Relaxed surfaces of V3B4Si (Pmmm)

Miller indices refer to the conventional cell with roughly a = 3.0 Å, b = 3.0 Å, c = 8.0 Å. A slab's termination, or an adsorbate's site, needn't be the most stable one. Unless it was free, the lattice is the bulk crystal's, which may come from another functional.

A (001) slab (16 B, 4 Si and 12 V atoms), relaxed in PBEsol:
32
Lattice="4.2348 0 0 0.0904 4.2339 0 0 0 30.1656" pbc="T T F"
Si 3.244 3.175 7.404
V 3.199 1.058 8.722
V 1.126 3.175 8.722
B 1.081 1.058 9.376
B 3.244 3.175 9.465
B 2.106 0.011 10.311
B 0.056 2.106 10.311
V 2.163 2.118 11.18
V 4.325 4.233 11.18
B 2.115 0.003 12.048
B 0.048 2.114 12.048
B 3.244 3.175 12.948
B 1.081 1.058 12.958
V 3.199 1.058 13.632
V 1.126 3.175 13.632
Si 1.081 1.058 15.086
Si 3.244 3.175 15.079
V 3.199 1.058 16.534
V 1.126 3.175 16.534
B 1.081 1.058 17.217
B 3.244 3.175 17.208
B 4.277 2.12 18.118
B 2.211 4.231 18.118
V 0.001 0.001 18.986
V 2.162 2.116 18.986
B 4.269 2.128 19.855
B 2.219 4.223 19.855
B 1.081 1.058 20.7
B 3.244 3.175 20.789
V 3.199 1.058 21.444
V 1.126 3.175 21.444
Si 1.081 1.058 22.762

A (001) slab (8 B, 2 Si and 6 V atoms), relaxed in PBEsol with the first 6 atoms held:
16
Lattice="2.9624 0 0 0 3.0263 0 0 0 28.7232" pbc="T T F"
B 0 1.513 11.505
V 1.481 0 12.198
Si 0 1.513 13.64
V 1.481 0 15.083
B 0 1.513 15.776
B 1.481 1.513 16.674
V 1.481 0 7.354
B 0 1.513 7.94
B 1.481 1.513 8.861
V 0 0 9.747
B 1.481 1.513 10.607
V 0 0 17.547
B 1.481 1.513 18.405
B 0 1.513 19.314
V 1.481 0 19.999
Si 0 1.513 21.433
